Relaxed point defects in Sc2W3O12 (Pbcn)

Each is one defect in a periodic cell, named by the atoms that it adds and removes. Nearby atoms may have rearranged, and its site needn't be the most stable one. Unless it was free, the lattice is the bulk crystal's, which may come from another functional.

W in place of one O atom (O47Sc8W13, charge +5, atomic moments summing to 0.9 μB), loosely relaxed in r2SCAN:
68
Lattice="0 9.6213 0 0 0 9.7176 13.3645 0 0" pbc="T T T"
O 10.123 3.395 0.103
O 3.246 6.189 0.132
Sc 1.177 2.208 0.213
O 3.694 2.562 0.165
Sc 5.192 7.575 0.233
O 9.853 8.004 0.209
O 7.017 8.146 0.613
O 12.893 3.103 0.696
W 3.463 4.37 0.779
O 11.64 5.726 0.898
O 8.653 0.885 1.023
O 12.628 8.463 1.056
W 11.4 3.993 1.166
W 8.603 8.746 1.224
O 7.598 3.505 1.282
O 1.311 0.811 1.598
O 4.967 4.615 1.768
O 4.588 7.913 2.122
W 0.008 9.407 2.343
W 6.723 4.295 2.557
O 11.051 3.645 2.871
O 8.805 8.303 2.924
O 12.143 0.844 3.046
O 7.587 5.7 3.132
W 2.169 3.901 3.368
O 0.64 3.085 3.528
O 0.76 8.346 3.556
O 1.986 5.574 3.835
W 4.781 8.484 3.838
O 6.423 3.188 3.867
O 4.773 0.639 4.038
O 3.472 3.144 4.274
Sc 11.654 2.368 4.415
O 6.321 7.886 4.428
Sc 8.307 7.171 4.641
O 3.486 7.792 4.831
O 9.804 1.724 4.976
O 10.137 6.291 4.962
Sc 1.511 7.238 5.075
Sc 5.196 2.252 5.287
O 13.014 6.455 5.506
O 12.678 1.178 5.805
O 11.678 3.934 5.755
O 8.761 8.77 5.845
O 6.992 1.44 5.862
W 11.474 5.692 5.974
W 8.676 0.902 6.093
O 7.427 6.03 6.195
O 5.415 3.975 6.546
O 1.209 8.695 6.487
O 2.252 6.022 6.885
W 0.009 0.218 7.111
O 4.256 1.508 7.069
W 6.565 5.051 7.383
O 11.188 6.075 7.696
O 9.118 1.27 7.781
O 12.107 8.937 7.951
O 7.734 3.994 8.184
O 0.929 1.287 8.256
W 1.841 5.908 8.559
O 5.681 6.028 8.656
W 4.666 1.328 8.758
O 0.37 6.738 8.856
O 6.357 1.628 8.97
O 4.333 9.252 9.176
Sc 8.442 2.402 9.336
O 1.812 4.182 9.254
Sc 11.629 7.346 9.281

W in place of one O atom (O47Sc8W13, charge -1, atomic moments summing to 0.8 μB), loosely relaxed in r2SCAN:
68
Lattice="0 9.6213 0 0 0 9.7176 13.3645 0 0" pbc="T T T"
O 10.125 3.312 0.052
O 9.876 7.888 0.067
Sc 1.644 2.456 0.306
Sc 5.136 7.222 0.334
O 12.965 3.074 0.577
O 7.063 8.049 0.644
O 8.732 0.792 0.925
O 11.62 5.671 0.936
W 11.473 3.907 1.064
W 8.668 8.643 1.126
O 1.486 0.605 1.29
O 7.452 3.433 1.296
O 12.353 8.807 1.408
O 5.616 5.648 1.632
O 2.236 3.358 2.006
O 4.356 8.252 1.972
W 6.675 4.506 2.486
W 0.423 9.447 2.489
O 11.152 3.51 2.775
O 8.945 8.201 2.832
O 1.145 7.963 3.176
O 7.944 5.449 3.315
O 12.511 0.857 3.573
O 5.684 3.573 3.633
W 4.732 8.502 3.688
W 1.948 3.444 3.791
O 4.88 0.627 3.988
O 6.302 7.746 4.009
Sc 11.628 2.524 4.515
O 1.529 5.101 4.465
Sc 8.225 7.169 4.525
W 0.883 1.381 4.612
O 3.526 7.697 4.72
O 9.781 1.76 4.954
O 2.741 2.051 5.007
Sc 1.562 7.045 5.029
Sc 4.778 2.37 5.142
O 10.053 6.682 5.285
O 12.905 6.878 5.527
O 6.949 1.888 5.573
O 11.597 4.259 5.675
O 8.305 8.953 5.654
O 1.249 9.176 5.912
W 8.468 1.077 5.967
O 7.355 5.966 6.01
O 12.68 1.621 6.116
W 11.48 5.993 6.108
O 5.196 4.034 6.471
O 4.56 1.248 6.89
O 2.088 6.454 6.992
W 0.153 0.349 7.185
W 6.5 4.993 7.224
O 8.882 1.333 7.685
O 11.365 6.197 7.862
O 12.376 8.829 7.972
O 7.663 3.925 8.051
O 1.121 1.222 8.363
O 5.825 6.111 8.424
W 4.784 0.999 8.625
W 1.905 5.922 8.68
O 1.72 4.153 8.757
O 4.614 8.872 8.926
O 6.415 1.528 9.091
Sc 8.285 2.416 9.39
O 0.493 6.748 9.37
O 3.611 1.971 9.536
Sc 11.933 7.531 9.627
O 3.315 6.384 9.65

W in place of one O atom (O47Sc8W13, charge -3, atomic moments summing to 0.8 μB), loosely relaxed in r2SCAN:
68
Lattice="0 9.6213 0 0 0 9.7176 13.3645 0 0" pbc="T T T"
O 9.919 8 0.008
O 10.009 3.088 0.239
O 3.117 6.436 0.215
Sc 1.598 2.599 0.4
Sc 4.979 7.286 0.364
O 7.049 7.913 0.566
O 12.857 3.109 0.695
O 7.098 3.617 0.94
O 11.313 5.596 0.937
O 8.499 0.754 0.966
W 8.61 8.594 1.062
W 11.327 3.827 1.194
O 12.677 8.327 1.261
W 3.496 4.743 1.436
O 1.282 0.836 1.681
O 5.141 5.948 1.886
O 4.419 8.592 1.911
W 6.21 4.366 2.303
W 0.143 9.36 2.478
O 8.974 8.09 2.727
O 11.078 3.49 2.923
O 7.32 5.614 3.237
O 12.244 0.728 3.265
W 2.189 4.031 3.432
O 0.548 3.081 3.482
O 6.056 3.138 3.569
O 0.993 8.419 3.721
W 4.758 8.635 3.671
O 6.422 8.148 4.034
O 4.629 0.704 4.139
O 1.813 5.675 4.124
Sc 12.194 2.474 4.415
Sc 8.158 7.021 4.371
O 3.393 3.223 4.547
O 3.635 7.709 4.702
O 10.13 6.372 4.988
O 10.081 1.79 5.135
Sc 5.084 2.422 5.199
Sc 1.758 7.13 5.416
O 7.149 1.686 5.599
O 12.977 6.809 5.644
O 8.704 8.874 5.584
O 11.89 4.152 5.671
W 8.741 0.985 5.994
W 11.517 5.861 5.996
O 12.87 1.33 6.066
O 7.409 6.2 6.173
O 5.484 4.051 6.495
O 1.469 8.864 6.617
O 4.277 1.39 6.854
O 2.401 6.073 7.184
W 0.156 0.218 7.316
W 6.666 5.072 7.332
O 11.152 6.073 7.731
O 8.946 1.216 7.772
O 7.924 3.995 7.997
O 12.27 8.744 8
O 1.337 3.781 8.446
W 4.647 0.959 8.531
O 5.83 5.963 8.628
O 0.831 1.129 8.654
O 4.626 8.801 8.692
W 1.849 5.473 8.824
O 6.278 1.565 8.922
O 0.321 6.286 9.284
Sc 8.16 2.374 9.36
Sc 11.859 7.21 9.411
O 3.455 1.713 9.603

W in place of one Sc atom (O48Sc7W13, charge +3), loosely relaxed in r2SCAN:
68
Lattice="0 9.6213 0 0 0 9.7176 13.3645 0 0" pbc="T T T"
O 10.228 3.103 0.122
O 9.905 7.924 0.189
W 1.58 2.404 0.325
Sc 5.148 7.189 0.362
O 13.137 3.023 0.688
O 7.037 7.944 0.739
O 8.551 0.79 0.924
O 11.577 5.526 0.878
W 11.495 3.784 1.127
O 7.49 3.562 1.211
O 12.623 8.389 1.205
W 8.605 8.657 1.186
O 1.234 0.929 1.502
O 5.443 5.597 1.644
O 2.208 3.385 1.832
O 4.387 8.329 1.965
W 6.686 4.579 2.425
W 0.036 9.418 2.393
O 11.149 3.483 2.827
O 8.928 8.354 2.901
O 12.193 0.813 3.164
O 7.902 5.62 3.184
O 5.876 3.561 3.644
O 0.864 8.442 3.602
W 1.929 3.777 3.655
W 4.74 8.622 3.688
O 1.843 5.516 3.936
O 4.773 0.757 3.975
O 0.391 3.049 4.071
O 6.307 7.915 4.098
Sc 8.249 7.197 4.532
Sc 11.707 2.407 4.557
O 3.166 3.069 4.67
O 3.469 7.879 4.711
O 9.904 1.673 5.048
O 10.184 6.523 4.974
Sc 5.157 2.413 5.178
Sc 1.616 7.226 5.18
O 7.034 1.67 5.638
O 13.014 6.604 5.556
O 11.58 4.075 5.726
O 8.546 8.828 5.809
W 11.463 5.84 5.983
W 8.606 0.956 6.06
O 12.64 1.249 6.082
O 7.458 6.016 6.051
O 5.415 3.982 6.532
O 1.248 8.846 6.56
O 4.365 1.308 6.89
O 2.238 6.065 6.863
W 0.056 0.277 7.317
W 6.648 5.031 7.283
O 11.135 6.16 7.71
O 8.93 1.27 7.779
O 7.857 3.989 8.074
O 12.217 8.888 8.097
O 5.848 6.074 8.487
W 4.683 1.013 8.588
O 0.864 1.385 8.591
W 1.915 5.774 8.571
O 4.712 8.902 8.84
O 1.814 3.93 8.945
O 6.234 1.707 9.021
O 0.383 6.519 8.979
Sc 8.258 2.423 9.388
Sc 11.703 7.23 9.362
O 3.289 1.784 9.628
O 3.163 6.498 9.561

W in place of one Sc atom (O48Sc7W13, charge +2, atomic moments summing to 0.9 μB), loosely relaxed in r2SCAN:
68
Lattice="0 9.6213 0 0 0 9.7176 13.3645 0 0" pbc="T T T"
O 10.222 3.088 0.13
O 9.899 7.909 0.18
W 1.579 2.398 0.323
Sc 5.12 7.196 0.349
O 13.116 3.022 0.7
O 7.038 7.93 0.732
O 8.549 0.777 0.912
O 11.568 5.52 0.881
W 11.495 3.776 1.135
O 7.495 3.563 1.214
O 12.6 8.368 1.23
W 8.606 8.641 1.176
O 1.211 0.898 1.544
O 5.45 5.601 1.641
O 2.185 3.435 1.861
O 4.396 8.325 1.971
W 6.688 4.583 2.424
W 0.025 9.414 2.407
O 11.141 3.485 2.841
O 8.931 8.342 2.893
O 12.173 0.808 3.181
O 7.906 5.623 3.186
O 5.884 3.567 3.644
O 0.869 8.434 3.615
W 1.918 3.788 3.653
W 4.745 8.62 3.693
O 1.839 5.535 3.929
O 4.784 0.756 3.974
O 0.379 3.06 4.089
O 6.315 7.913 4.103
Sc 8.259 7.2 4.53
Sc 11.73 2.397 4.555
O 3.182 3.088 4.659
O 3.488 7.876 4.721
O 9.892 1.689 5.04
O 10.176 6.517 4.983
Sc 5.132 2.419 5.175
Sc 1.611 7.221 5.178
O 7.032 1.684 5.623
O 13.005 6.594 5.561
O 11.565 4.069 5.739
O 8.543 8.837 5.797
W 8.602 0.969 6.049
W 11.457 5.833 5.995
O 12.617 1.239 6.082
O 7.467 6.02 6.051
O 5.426 3.988 6.529
O 1.25 8.833 6.551
O 2.239 6.06 6.845
O 4.381 1.312 6.874
W 0.053 0.262 7.315
W 6.659 5.033 7.284
O 11.128 6.153 7.719
O 8.923 1.279 7.771
O 7.869 3.993 8.075
O 12.205 8.874 8.105
O 5.863 6.076 8.486
W 4.688 1.023 8.581
O 0.863 1.34 8.56
W 1.918 5.78 8.564
O 4.736 8.907 8.836
O 1.833 3.979 8.919
O 6.238 1.728 9.023
O 0.378 6.523 8.986
Sc 8.264 2.42 9.39
Sc 11.737 7.228 9.375
O 3.18 6.525 9.545
O 3.31 1.774 9.597
